Relaxed structures: Ia-3 Mg3P2(100) on Fd-3m Si(100)

1 cell of Mg3P2(100) on 9 of Si(100), with [001] along [011]; the film is strained by −3.7% and −3.7% in the plane and +3.2% along its normal. The learned potential PET-MAD placed the film on the substrate, for up to three pairs of terminations. DFT then relaxed up to 6 Å on each side of the interface, with the rest of the substrate held and the rest of the film rigid, and the same atoms of each slab alone.

The interface (18 H, 96 Mg, 64 P and 153 Si atoms), relaxed in r2SCAN+rVV10:
331
Lattice="11.5209 0 0 0 11.5209 0 0 0 64" pbc="T T F"
H 1.923 1.66 7.073
H 5.763 1.66 7.073
H 9.603 1.66 7.073
H 1.923 5.5 7.073
H 5.763 5.5 7.073
H 9.603 5.5 7.073
H 1.923 9.34 7.073
H 5.763 9.34 7.073
H 9.603 9.34 7.073
H 1.915 3.691 8.223
H 5.755 3.691 8.223
H 9.595 3.691 8.223
H 1.915 7.531 8.223
H 5.755 7.531 8.223
H 9.595 7.531 8.223
H 1.915 11.371 8.223
H 5.755 11.371 8.223
H 9.595 11.371 8.223
Si 1.92 2.223 8.447
Si 5.76 2.223 8.447
Si 9.6 2.223 8.447
Si 1.92 6.063 8.447
Si 5.76 6.063 8.447
Si 9.6 6.063 8.447
Si 1.92 9.904 8.447
Si 5.76 9.904 8.447
Si 9.6 9.904 8.447
Si 3.839 1.896 9.738
Si 7.679 1.896 9.738
Si 11.52 1.896 9.738
Si 3.839 5.736 9.738
Si 7.679 5.736 9.738
Si 11.52 5.736 9.738
Si 3.839 9.576 9.738
Si 7.679 9.576 9.738
Si 11.52 9.576 9.738
Si 0 3.818 11.095
Si 3.841 3.818 11.095
Si 7.681 3.818 11.095
Si 0 7.658 11.095
Si 3.841 7.658 11.095
Si 7.681 7.658 11.095
Si 0 11.498 11.095
Si 3.841 11.498 11.095
Si 7.681 11.498 11.095
Si 1.92 0.002 12.451
Si 5.76 0.002 12.451
Si 9.6 0.002 12.451
Si 1.92 3.842 12.451
Si 5.76 3.842 12.451
Si 9.6 3.842 12.451
Si 1.92 7.683 12.451
Si 5.76 7.683 12.451
Si 9.6 7.683 12.451
Si 1.92 1.92 13.805
Si 5.76 1.92 13.805
Si 9.601 1.92 13.805
Si 1.92 5.76 13.805
Si 5.76 5.76 13.805
Si 9.601 5.76 13.805
Si 1.92 9.601 13.805
Si 5.76 9.601 13.805
Si 9.601 9.601 13.805
Si 0 1.92 15.163
Si 3.84 1.92 15.163
Si 7.681 1.92 15.163
Si 0 5.76 15.163
Si 3.84 5.76 15.163
Si 7.681 5.76 15.163
Si 0 9.601 15.163
Si 3.84 9.601 15.163
Si 7.681 9.601 15.163
Si 0 0 16.521
Si 3.84 0 16.521
Si 7.681 0 16.521
Si 0 3.84 16.521
Si 3.84 3.84 16.521
Si 7.681 3.84 16.521
Si 0 7.681 16.521
Si 3.84 7.681 16.521
Si 7.681 7.681 16.521
Si 1.92 0 17.878
Si 5.76 0 17.878
Si 9.601 0 17.878
Si 1.92 3.84 17.878
Si 5.76 3.84 17.878
Si 9.601 3.84 17.878
Si 1.92 7.681 17.878
Si 5.76 7.681 17.878
Si 9.601 7.681 17.878
Si 1.92 1.92 19.236
Si 5.76 1.92 19.236
Si 9.601 1.92 19.236
Si 1.92 5.76 19.236
Si 5.76 5.76 19.236
Si 9.601 5.76 19.236
Si 1.92 9.601 19.236
Si 5.76 9.601 19.236
Si 9.601 9.601 19.236
Si 0 1.92 20.594
Si 3.84 1.92 20.594
Si 7.681 1.92 20.594
Si 0 5.76 20.594
Si 3.84 5.76 20.594
Si 7.681 5.76 20.594
Si 0 9.601 20.594
Si 3.84 9.601 20.594
Si 7.681 9.601 20.594
Si 0 0 21.952
Si 3.84 0 21.952
Si 7.681 0 21.952
Si 0 3.84 21.952
Si 3.84 3.84 21.952
Si 7.681 3.84 21.952
Si 0 7.681 21.952
Si 3.84 7.681 21.952
Si 7.681 7.681 21.952
Si 1.92 0 23.309
Si 5.76 0 23.309
Si 9.601 0 23.309
Si 1.92 3.84 23.309
Si 5.76 3.84 23.309
Si 9.601 3.84 23.309
Si 1.92 7.681 23.309
Si 5.76 7.681 23.309
Si 9.601 7.681 23.309
Si 1.92 1.92 24.667
Si 5.76 1.92 24.667
Si 9.601 1.92 24.667
Si 1.92 5.76 24.667
Si 5.76 5.76 24.667
Si 9.601 5.76 24.667
Si 1.92 9.601 24.667
Si 5.76 9.601 24.667
Si 9.601 9.601 24.667
Si 7.667 9.626 25.943
Si 3.846 1.823 26.043
Si 7.683 1.921 25.996
Si 0.001 1.985 26.044
Si 0.01 5.725 26.047
Si 7.679 5.811 25.985
Si 3.839 5.804 26.054
Si 3.84 9.574 26.055
Si 11.517 9.575 26.084
Si 3.987 3.806 27.265
Si 7.755 3.88 27.278
Si 7.633 7.762 27.293
Si 7.573 11.494 27.299
Si -0.001 0.065 27.36
Si 11.458 7.585 27.449
Si 0.047 3.866 27.528
Si 3.729 7.71 27.521
Si 3.774 11.426 27.504
Si 9.515 0.071 28.559
Si 2.211 3.685 28.696
Si 5.892 3.826 28.667
Si 9.467 7.626 28.729
Si 5.771 7.787 28.705
Si 5.757 0.054 28.825
Si 9.481 4.01 28.869
Si 1.811 11.447 28.884
Si 1.75 7.631 28.983
Si 8.798 1.931 29.844
Si 9.866 9.661 29.839
Si 6.228 5.823 29.879
Si 2.678 1.758 30.048
Si 6.35 1.996 30.111
Si 2.328 5.554 30.109
Mg 0.174 2.502 30.205
Si 5.943 9.643 30.189
Si 8.797 5.919 30.288
Si 0.913 9.617 30.254
P 7.968 9.68 31.195
P 4.335 5.747 31.294
P 0.876 4.575 31.589
P 9.984 1.524 31.685
Mg 5.144 7.95 32.407
Mg 2.385 2.525 32.501
Mg 5.659 3.044 32.543
Mg 10.482 5.872 32.481
Mg 11.359 11.134 32.492
Mg 5.17 11.151 32.51
Mg 1.894 8.787 32.637
Mg 8.316 0.12 32.748
Mg 2.555 5.535 33.23
Mg 8.345 8.312 33.213
Mg 11.022 2.922 33.389
P 3.838 9.578 34.014
P 0.818 7.093 34.138
P 1.073 1.145 34.188
P 6.563 1.124 34.168
P 6.606 6.962 34.2
P 3.854 3.716 34.268
P 9.514 4.49 34.33
P 9.691 10.127 34.264
Mg 8.281 2.724 35.507
Mg 2.649 11.208 35.544
Mg 5.112 5.458 35.562
Mg 10.874 8.506 35.648
Mg 11.264 5.396 35.841
Mg 2.417 8.128 35.845
Mg 5.536 8.591 35.773
Mg 7.901 11.131 35.838
Mg 11.032 0.081 35.888
Mg 5.234 2.346 35.922
Mg 2.134 2.758 35.872
Mg 8.15 5.878 35.865
P 6.713 4.103 37.037
P 0.955 9.858 37.04
P 3.57 1.223 37.332
P 9.331 1.224 37.327
P 4.1 6.978 37.327
P 9.857 6.98 37.332
P 0.953 4.103 37.623
P 6.714 9.859 37.617
Mg 5.226 0.052 38.762
Mg 10.979 2.392 38.765
Mg 7.888 2.817 38.813
Mg 5.539 5.384 38.816
Mg 2.448 5.81 38.763
Mg 8.202 8.149 38.761
Mg 11.296 8.57 38.815
Mg 2.129 11.151 38.814
Mg 2.552 2.718 39.103
Mg 10.876 5.49 39.106
Mg 5.114 8.47 39.102
Mg 8.313 11.248 39.097
P 0.955 1.224 40.419
P 6.715 1.217 40.418
P 9.589 3.826 40.417
P 3.836 4.374 40.419
P 0.954 6.984 40.419
P 6.715 6.978 40.416
P 9.592 9.587 40.415
P 3.834 10.136 40.415
Mg 5.117 2.71 41.733
Mg 8.313 5.489 41.736
Mg 2.553 8.476 41.73
Mg 10.876 11.249 41.727
Mg 11.291 2.815 42.019
Mg 2.131 5.391 42.02
Mg 7.888 8.577 42.02
Mg 5.537 11.141 42.021
Mg 2.448 0.052 42.072
Mg 8.203 2.385 42.075
Mg 5.225 5.809 42.073
Mg 10.979 8.154 42.071
P 6.715 4.098 43.216
P 0.953 9.864 43.212
P 4.097 1.22 43.508
P 9.861 1.217 43.503
P 3.571 6.985 43.502
P 9.331 6.984 43.508
P 0.953 4.099 43.793
P 6.713 9.863 43.799
Mg 8.209 0.049 44.939
Mg 2.441 2.388 44.937
Mg 10.986 5.812 44.938
Mg 5.218 8.153 44.941
Mg 5.535 2.81 44.991
Mg 7.889 5.39 44.99
Mg 2.127 8.577 44.989
Mg 11.299 11.145 44.992
Mg 10.874 2.71 45.278
Mg 2.552 5.488 45.273
Mg 8.313 8.478 45.279
Mg 5.115 11.251 45.282
P 0.954 1.218 46.592
P 6.714 1.223 46.594
P 3.832 3.827 46.591
P 9.595 4.375 46.591
P 0.954 6.978 46.594
P 6.716 6.985 46.595
P 3.828 9.587 46.593
P 9.596 10.135 46.595
Mg 8.313 2.716 47.906
Mg 5.116 5.489 47.903
Mg 10.878 8.47 47.909
Mg 2.553 11.25 47.912
Mg 10.986 0.049 48.249
Mg 5.218 2.394 48.246
Mg 2.128 2.817 48.196
Mg 11.297 5.381 48.197
Mg 8.209 5.812 48.248
Mg 5.531 8.576 48.195
Mg 7.892 11.152 48.196
Mg 2.442 8.145 48.251
P 6.713 4.103 49.388
P 0.955 9.858 49.392
P 3.57 1.223 49.684
P 9.331 1.224 49.678
P 4.1 6.978 49.679
P 9.857 6.98 49.683
P 0.953 4.103 49.975
P 6.714 9.859 49.969
Mg 8.232 8.214 51.044
Mg 5.197 -0.001 51.094
Mg 5.386 5.273 51.131
Mg 11.07 2.263 51.164
Mg 8.006 2.899 51.156
Mg 2.35 5.948 51.172
Mg 11.294 8.499 51.216
Mg 2.151 11.207 51.234
Mg 2.747 2.757 51.366
Mg 10.688 5.436 51.365
Mg 5.15 8.423 51.426
Mg 8.247 11.323 51.465
P 6.789 6.849 52.601
P 6.61 1.377 52.663
P 3.874 10.038 52.736
P 9.563 9.666 52.751
P 1.182 1.445 52.898
P 3.627 4.46 52.943
P 0.715 6.775 52.917
P 9.785 3.74 52.955
Mg 0.961 4.089 53.356
Mg 11.259 11.137 53.836
Mg 2.196 8.631 53.854
Mg 8.485 5.571 54.167
Mg 5.382 5.651 54.209
Mg 7.838 8.509 54.16
Mg 8.012 2.556 54.269
Mg 5.425 11.318 54.297
Mg 4.771 2.657 54.455
Mg 10.912 8.188 54.713
Mg 2.516 0.138 54.867
P 6.644 4.086 55.642
P 0.939 9.873 55.56
P 8.975 7.365 55.981
P 4.429 0.945 56.132
Mg 7.66 5.723 56.988

The strained slab of Ia-3 Mg3P2(100) alone (96 Mg and 64 P atoms), relaxed in r2SCAN+rVV10:
160
Lattice="11.5209 0 0 0 11.5209 0 0 0 40.32" pbc="T T F"
Mg 11.503 2.446 6.61
P 3.263 7.253 7.502
P 10.174 0.834 7.653
P 1.005 4.044 8.01
P 6.758 9.849 8.069
Mg 5.162 8.085 8.734
Mg 8.291 0.002 8.967
Mg 2.859 5.505 9.125
Mg 2.299 2.518 9.446
Mg 11.193 5.617 9.372
Mg 2.291 8.368 9.371
Mg 10.728 2.613 9.468
Mg 11.33 11.193 9.452
Mg 7.936 8.581 9.8
Mg 5.498 11.058 9.792
Mg 6.722 4.095 10.268
P 6.946 1.412 10.74
P 4.035 3.735 10.707
P 9.415 4.438 10.702
P 6.505 6.748 10.742
P 3.811 9.676 10.932
P 9.637 10.031 10.907
P 0.884 1.31 11.038
P 1.054 6.812 10.988
Mg 10.949 8.377 12.195
Mg 2.522 11.278 12.243
Mg 8.495 2.747 12.287
Mg 4.939 5.438 12.272
Mg 5.534 8.499 12.417
Mg 7.898 11.196 12.437
Mg 5.315 2.251 12.48
Mg 2.276 2.909 12.513
Mg 11.197 5.283 12.494
Mg 8.127 5.918 12.488
Mg 2.479 8.176 12.56
Mg 10.963 11.483 12.607
P 6.721 4.083 13.692
P 0.962 9.838 13.696
P 3.578 1.204 13.987
P 9.339 1.205 13.982
P 4.108 6.958 13.983
P 9.865 6.96 13.987
P 0.961 4.083 14.279
P 6.721 9.84 14.273
Mg 5.233 0.032 15.418
Mg 10.986 2.373 15.421
Mg 2.456 5.79 15.419
Mg 8.209 8.129 15.417
Mg 7.896 2.797 15.469
Mg 5.546 5.364 15.472
Mg 11.304 8.551 15.47
Mg 2.136 11.131 15.469
Mg 2.56 2.698 15.759
Mg 10.884 5.471 15.762
Mg 5.122 8.451 15.758
Mg 8.32 11.229 15.753
P 0.963 1.205 17.075
P 6.722 1.198 17.074
P 9.596 3.807 17.073
P 3.844 4.355 17.075
P 0.961 6.964 17.074
P 6.722 6.959 17.072
P 9.6 9.567 17.071
P 3.842 10.116 17.071
Mg 5.125 2.69 18.389
Mg 8.321 5.47 18.392
Mg 2.56 8.457 18.386
Mg 10.884 11.229 18.383
Mg 2.456 0.033 18.728
Mg 8.21 2.365 18.731
Mg 11.299 2.796 18.675
Mg 2.139 5.372 18.676
Mg 5.233 5.79 18.729
Mg 10.986 8.135 18.726
Mg 7.896 8.558 18.676
Mg 5.544 11.122 18.676
P 6.723 4.078 19.872
P 0.96 9.844 19.868
P 4.104 1.2 20.163
P 9.868 1.198 20.159
P 3.578 6.965 20.158
P 9.338 6.964 20.163
P 0.961 4.079 20.449
P 6.721 9.844 20.454
Mg 8.216 0.03 21.595
Mg 2.449 2.369 21.593
Mg 5.543 2.79 21.646
Mg 7.897 5.371 21.645
Mg 10.994 5.793 21.593
Mg 5.226 8.133 21.596
Mg 2.135 8.558 21.645
Mg 11.307 11.125 21.648
Mg 10.882 2.69 21.934
Mg 2.56 5.468 21.929
Mg 8.32 8.459 21.935
Mg 5.123 11.231 21.938
P 0.962 1.198 23.248
P 3.839 3.807 23.247
P 9.602 4.356 23.247
P 0.962 6.958 23.25
P 3.836 9.567 23.249
P 6.722 1.204 23.25
P 6.723 6.965 23.25
P 9.604 10.115 23.251
Mg 8.321 2.696 24.562
Mg 5.123 5.469 24.559
Mg 10.885 8.45 24.564
Mg 2.56 11.23 24.567
Mg 10.993 0.029 24.905
Mg 5.226 2.374 24.902
Mg 2.135 2.797 24.851
Mg 11.305 5.361 24.852
Mg 8.216 5.793 24.904
Mg 2.45 8.126 24.907
Mg 5.538 8.556 24.851
Mg 7.899 11.132 24.851
P 6.721 4.083 26.044
P 0.962 9.838 26.048
P 3.578 1.204 26.339
P 9.339 1.205 26.334
P 4.108 6.958 26.335
P 9.865 6.96 26.339
P 0.961 4.083 26.63
P 6.721 9.84 26.625
Mg 8.24 8.195 27.7
Mg 5.205 11.501 27.75
Mg 11.078 2.243 27.819
Mg 8.014 2.879 27.812
Mg 5.394 5.254 27.787
Mg 2.358 5.928 27.828
Mg 11.301 8.479 27.872
Mg 2.159 11.188 27.889
Mg 2.754 2.737 28.022
Mg 10.696 5.417 28.021
Mg 5.158 8.404 28.082
Mg 8.255 11.303 28.121
P 6.617 1.358 29.318
P 6.797 6.829 29.257
P 9.57 9.646 29.407
P 3.882 10.018 29.392
P 1.19 1.425 29.554
P 9.793 3.72 29.61
P 3.635 4.441 29.599
P 0.723 6.755 29.572
Mg 0.969 4.069 30.012
Mg 2.204 8.612 30.51
Mg 11.267 11.118 30.492
Mg 8.493 5.551 30.823
Mg 7.846 8.489 30.815
Mg 8.02 2.536 30.925
Mg 5.39 5.631 30.864
Mg 5.432 11.299 30.953
Mg 4.778 2.638 31.111
Mg 10.92 8.169 31.369
Mg 2.524 0.118 31.523
P 0.946 9.854 32.215
P 6.651 4.066 32.298
P 8.982 7.346 32.637
P 4.436 0.926 32.787
Mg 7.667 5.704 33.644

The interface (18 H, 96 Mg, 64 P and 153 Si atoms), relaxed in r2SCAN+rVV10:
331
Lattice="11.5209 0 0 0 11.5209 0 0 0 64" pbc="T T F"
H 1.923 1.66 7.032
H 5.763 1.66 7.032
H 9.603 1.66 7.032
H 1.923 5.5 7.032
H 5.763 5.5 7.032
H 9.603 5.5 7.032
H 1.923 9.34 7.032
H 5.763 9.34 7.032
H 9.603 9.34 7.032
H 1.915 3.691 8.182
H 5.755 3.691 8.182
H 9.595 3.691 8.182
H 1.915 7.531 8.182
H 5.755 7.531 8.182
H 9.595 7.531 8.182
H 1.915 11.371 8.182
H 5.755 11.371 8.182
H 9.595 11.371 8.182
Si 1.92 2.223 8.406
Si 5.76 2.223 8.406
Si 9.6 2.223 8.406
Si 1.92 6.063 8.406
Si 5.76 6.063 8.406
Si 9.6 6.063 8.406
Si 1.92 9.904 8.406
Si 5.76 9.904 8.406
Si 9.6 9.904 8.406
Si 3.839 1.896 9.697
Si 7.679 1.896 9.697
Si 11.52 1.896 9.697
Si 3.839 5.736 9.697
Si 7.679 5.736 9.697
Si 11.52 5.736 9.697
Si 3.839 9.576 9.697
Si 7.679 9.576 9.697
Si 11.52 9.576 9.697
Si 0 3.818 11.054
Si 3.841 3.818 11.054
Si 7.681 3.818 11.054
Si 0 7.658 11.054
Si 3.841 7.658 11.054
Si 7.681 7.658 11.054
Si 0 11.498 11.054
Si 3.841 11.498 11.054
Si 7.681 11.498 11.054
Si 1.92 0.002 12.41
Si 5.76 0.002 12.41
Si 9.6 0.002 12.41
Si 1.92 3.842 12.41
Si 5.76 3.842 12.41
Si 9.6 3.842 12.41
Si 1.92 7.683 12.41
Si 5.76 7.683 12.41
Si 9.6 7.683 12.41
Si 1.92 1.92 13.764
Si 5.76 1.92 13.764
Si 9.601 1.92 13.764
Si 1.92 5.76 13.764
Si 5.76 5.76 13.764
Si 9.601 5.76 13.764
Si 1.92 9.601 13.764
Si 5.76 9.601 13.764
Si 9.601 9.601 13.764
Si 0 1.92 15.122
Si 3.84 1.92 15.122
Si 7.681 1.92 15.122
Si 0 5.76 15.122
Si 3.84 5.76 15.122
Si 7.681 5.76 15.122
Si 0 9.601 15.122
Si 3.84 9.601 15.122
Si 7.681 9.601 15.122
Si 0 0 16.48
Si 3.84 0 16.48
Si 7.681 0 16.48
Si 0 3.84 16.48
Si 3.84 3.84 16.48
Si 7.681 3.84 16.48
Si 0 7.681 16.48
Si 3.84 7.681 16.48
Si 7.681 7.681 16.48
Si 1.92 0 17.838
Si 5.76 0 17.838
Si 9.601 0 17.838
Si 1.92 3.84 17.838
Si 5.76 3.84 17.838
Si 9.601 3.84 17.838
Si 1.92 7.681 17.838
Si 5.76 7.681 17.838
Si 9.601 7.681 17.838
Si 1.92 1.92 19.195
Si 5.76 1.92 19.195
Si 9.601 1.92 19.195
Si 1.92 5.76 19.195
Si 5.76 5.76 19.195
Si 9.601 5.76 19.195
Si 1.92 9.601 19.195
Si 5.76 9.601 19.195
Si 9.601 9.601 19.195
Si 0 1.92 20.553
Si 3.84 1.92 20.553
Si 7.681 1.92 20.553
Si 0 5.76 20.553
Si 3.84 5.76 20.553
Si 7.681 5.76 20.553
Si 0 9.601 20.553
Si 3.84 9.601 20.553
Si 7.681 9.601 20.553
Si 0 0 21.911
Si 3.84 0 21.911
Si 7.681 0 21.911
Si 0 3.84 21.911
Si 3.84 3.84 21.911
Si 7.681 3.84 21.911
Si 0 7.681 21.911
Si 3.84 7.681 21.911
Si 7.681 7.681 21.911
Si 1.92 0 23.269
Si 5.76 0 23.269
Si 9.601 0 23.269
Si 1.92 3.84 23.269
Si 5.76 3.84 23.269
Si 9.601 3.84 23.269
Si 1.92 7.681 23.269
Si 5.76 7.681 23.269
Si 9.601 7.681 23.269
Si 1.92 1.92 24.626
Si 5.76 1.92 24.626
Si 9.601 1.92 24.626
Si 1.92 5.76 24.626
Si 5.76 5.76 24.626
Si 9.601 5.76 24.626
Si 1.92 9.601 24.626
Si 5.76 9.601 24.626
Si 9.601 9.601 24.626
Si 3.83 1.882 25.986
Si 7.692 1.903 26.034
Si 11.484 1.934 25.97
Si 0.021 5.655 25.953
Si 3.853 5.807 26.023
Si 7.674 5.78 25.959
Si 3.842 9.566 26.036
Si 7.688 9.604 25.966
Si 0.02 9.696 25.973
Si 0.286 7.658 27.072
Si 3.783 3.833 27.28
Si 7.643 7.686 27.332
Si 11.442 0.101 27.41
Si 11.481 3.77 27.426
Si 7.698 3.909 27.352
Si 3.841 11.492 27.381
Si 7.653 11.451 27.376
Si 3.905 7.687 27.524
Si 9.835 7.597 28.198
Si 5.707 3.852 28.6
Si 1.891 0.097 28.69
Si 1.922 3.853 28.734
Si 1.902 7.624 28.84
Si 5.768 11.386 28.769
Si 9.55 3.783 28.901
Si 9.488 11.497 28.853
Si 5.831 7.769 28.999
Mg 7.9 6.032 29.674
Si 10.219 9.342 29.65
Si 1.089 9.664 29.742
Si 6.231 1.908 29.835
Si 10.549 5.929 29.777
Si 2.185 1.982 30.146
Si 5.25 5.643 30.091
Si 8.823 1.852 30.225
Si 1.411 5.682 30.186
Si 5.681 9.681 30.448
P 4.281 2 31.166
P 9.518 7.604 31.171
P 6.876 4.888 31.639
P 1.061 10.403 31.811
Mg 7.759 9.304 32.371
Mg 5.492 0.076 32.505
Mg 1.936 4.076 32.457
Mg 2.531 0.737 32.614
Mg 8.47 3.032 32.583
Mg 5.094 6.486 32.615
Mg 10.886 0.505 32.798
Mg 11.069 8.686 32.811
Mg 5.312 3.389 33.039
Mg 8.287 6.272 33.188
Mg 2.594 9.085 33.224
P 6.853 1.722 34.083
P 0.989 2.055 34.093
P 9.543 10.269 34.088
P 3.792 5.003 34.162
P 6.575 7.809 34.166
P 9.588 4.511 34.252
P 3.864 10.867 34.317
P 1.036 7.581 34.353
Mg 8.386 0.359 35.58
Mg 2.575 3.393 35.614
Mg 10.916 6.134 35.562
Mg 5.093 9.214 35.646
Mg 2.094 0.373 35.819
Mg 10.993 3.086 35.825
Mg 7.891 3.468 35.801
Mg 5.564 6.059 35.811
Mg 8.208 8.82 35.848
Mg 11.342 9.236 35.828
Mg 5.301 0.774 35.875
Mg 2.485 6.447 35.919
P 0.979 4.775 37.039
P 6.742 10.53 37.043
P 3.597 1.896 37.329
P 9.357 1.896 37.334
P 4.123 7.652 37.334
P 9.887 7.65 37.33
P 6.74 4.775 37.626
P 0.98 10.531 37.62
Mg 7.916 0.302 38.816
Mg 11.012 0.724 38.765
Mg 5.245 3.064 38.768
Mg 2.154 3.489 38.816
Mg 11.326 6.056 38.819
Mg 8.235 6.482 38.766
Mg 2.468 8.821 38.764
Mg 5.562 9.242 38.818
Mg 2.579 0.399 39.1
Mg 8.339 3.39 39.106
Mg 5.142 6.162 39.109
Mg 10.901 9.143 39.105
P 0.981 1.89 40.421
P 6.742 1.897 40.422
P 3.855 4.498 40.42
P 9.623 5.047 40.422
P 0.981 7.651 40.419
P 6.741 7.656 40.421
P 3.858 10.259 40.418
P 9.621 10.808 40.418
Mg 5.142 0.4 41.73
Mg 10.904 3.382 41.736
Mg 2.579 6.162 41.739
Mg 8.34 9.149 41.733
Mg 11.324 0.293 42.023
Mg 5.557 3.487 42.022
Mg 7.918 6.064 42.023
Mg 2.154 9.25 42.023
Mg 8.235 0.724 42.075
Mg 2.469 3.057 42.078
Mg 11.012 6.481 42.076
Mg 5.245 8.827 42.073
P 0.981 4.77 43.219
P 6.74 10.536 43.215
P 4.127 1.89 43.506
P 9.884 1.892 43.51
P 3.597 7.656 43.51
P 9.358 7.657 43.505
P 6.74 4.771 43.796
P 0.98 10.535 43.802
Mg 2.475 0.721 44.942
Mg 8.228 3.06 44.94
Mg 5.252 6.485 44.941
Mg 11.005 8.825 44.944
Mg 5.566 0.296 44.995
Mg 11.322 3.482 44.993
Mg 2.155 6.062 44.992
Mg 7.915 9.249 44.992
Mg 10.902 0.402 45.285
Mg 5.141 3.382 45.281
Mg 8.339 6.16 45.276
Mg 2.579 9.15 45.282
P 0.98 1.896 46.597
P 6.741 1.89 46.595
P 9.618 4.499 46.594
P 3.861 5.048 46.594
P 0.982 7.657 46.597
P 6.741 7.65 46.597
P 9.615 10.259 46.596
P 3.862 10.807 46.598
Mg 8.34 0.401 47.915
Mg 2.579 3.388 47.909
Mg 10.903 6.161 47.906
Mg 5.144 9.142 47.911
Mg 2.158 0.303 48.199
Mg 11.005 3.066 48.249
Mg 7.915 3.489 48.199
Mg 5.563 6.053 48.199
Mg 11.318 9.248 48.198
Mg 5.252 0.721 48.252
Mg 2.475 6.485 48.251
Mg 8.229 8.817 48.254
P 0.979 4.775 49.391
P 6.742 10.53 49.395
P 3.597 1.896 49.681
P 9.357 1.896 49.686
P 4.123 7.652 49.686
P 9.887 7.65 49.682
P 6.74 4.775 49.977
P 0.98 10.531 49.972
Mg 10.973 0.668 51.062
Mg 2.239 3.584 51.127
Mg 11.243 5.962 51.132
Mg 2.505 8.872 51.062
Mg 7.936 0.303 51.195
Mg 5.544 9.242 51.197
Mg 5.32 2.98 51.278
Mg 8.161 6.565 51.276
Mg 2.512 0.478 51.433
Mg 8.359 3.462 51.411
Mg 5.121 6.085 51.408
Mg 10.97 9.062 51.441
P 0.861 2.028 52.69
P 1.104 7.514 52.693
P 6.973 1.928 52.821
P 3.879 4.441 52.849
P 6.506 7.616 52.82
P 3.763 10.381 52.785
P 9.714 10.686 52.784
P 9.599 5.106 52.852
Mg 5.463 0.3 53.906
Mg 10.243 2.982 53.903
Mg 3.248 6.561 53.909
Mg 8.018 9.242 53.903
Mg 11.416 0.31 54.189
Mg 2.165 3.438 54.236
Mg 11.322 6.097 54.239
Mg 2.068 9.23 54.195
Mg 8.218 0.622 54.601
Mg 5.266 8.923 54.601
P 6.743 10.53 55.611
P 10.106 1.362 55.951
P 0.979 4.759 56.05
P 3.383 8.178 55.955
Mg 11.021 3.189 56.982
Mg 2.393 6.389 56.982
